Relaxed crystal structures

Tm2CuSb4 (P-4m2), relaxed in r2SCAN:
{"group": "P-4m2", "cell": {"a": 4.295, "c": 9.309}, "sites": [["Tm", "2g", 0, 0.5, 0.2378], ["Cu", "1a", 0, 0, 0], ["Sb", "1c", 0.5, 0.5, 0.5], ["Sb", "1d", 0, 0, 0.5], ["Sb", "2g", 0, 0.5, 0.8561]]}

TmMgCu4 (F-43m), relaxed in r2SCAN:
{"group": "F-43m", "cell": {"a": 7.113}, "sites": [["Tm", "4a", 0, 0, 0], ["Mg", "4c", 0.25, 0.25, 0.25], ["Cu", "16e", 0.6239, 0.6239, 0.6239]]}

TmPd2Sb (Fm-3m), relaxed in r2SCAN:
{"group": "Fm-3m", "cell": {"a": 6.714}, "sites": [["Tm", "4a", 0, 0, 0], ["Sb", "4b", 0.5, 0.5, 0.5], ["Pd", "8c", 0.25, 0.25, 0.25]]}

TmPd6Sb (Fm-3m), relaxed in r2SCAN:
{"group": "Fm-3m", "cell": {"a": 8.062}, "sites": [["Tm", "4a", 0, 0, 0], ["Sb", "4b", 0.5, 0.5, 0.5], ["Pd", "24d", 0, 0.25, 0.25]]}

TmPd6CuSb (F-43m), relaxed in r2SCAN:
{"group": "F-43m", "cell": {"a": 8.527}, "sites": [["Tm", "4a", 0, 0, 0], ["Sb", "4b", 0.5, 0.5, 0.5], ["Cu", "4c", 0.25, 0.25, 0.25], ["Pd", "24g", 0.9757, 0.25, 0.25]]}

TmCuAu6 (Fm-3m), relaxed in r2SCAN:
{"group": "Fm-3m", "cell": {"a": 8.283}, "sites": [["Tm", "4a", 0, 0, 0], ["Cu", "4b", 0.5, 0.5, 0.5], ["Au", "24d", 0, 0.25, 0.25]]}

TmCu4Au (F-43m), relaxed in r2SCAN:
{"group": "F-43m", "cell": {"a": 7.009}, "sites": [["Tm", "4a", 0, 0, 0], ["Au", "4c", 0.25, 0.25, 0.25], ["Cu", "16e", 0.6244, 0.6244, 0.6244]]}

TmPd6Sb (P4/mmm), relaxed in r2SCAN:
{"group": "P4/mmm", "cell": {"a": 4.042, "c": 8.052}, "sites": [["Tm", "1a", 0, 0, 0], ["Sb", "1b", 0, 0, 0.5], ["Pd", "1c", 0.5, 0.5, 0], ["Pd", "1d", 0.5, 0.5, 0.5], ["Pd", "4i", 0, 0.5, 0.2547]]}

TmPd6Cu (Fm-3m), relaxed in r2SCAN:
{"group": "Fm-3m", "cell": {"a": 7.917}, "sites": [["Tm", "4a", 0, 0, 0], ["Cu", "4b", 0.5, 0.5, 0.5], ["Pd", "24d", 0, 0.25, 0.25]]}
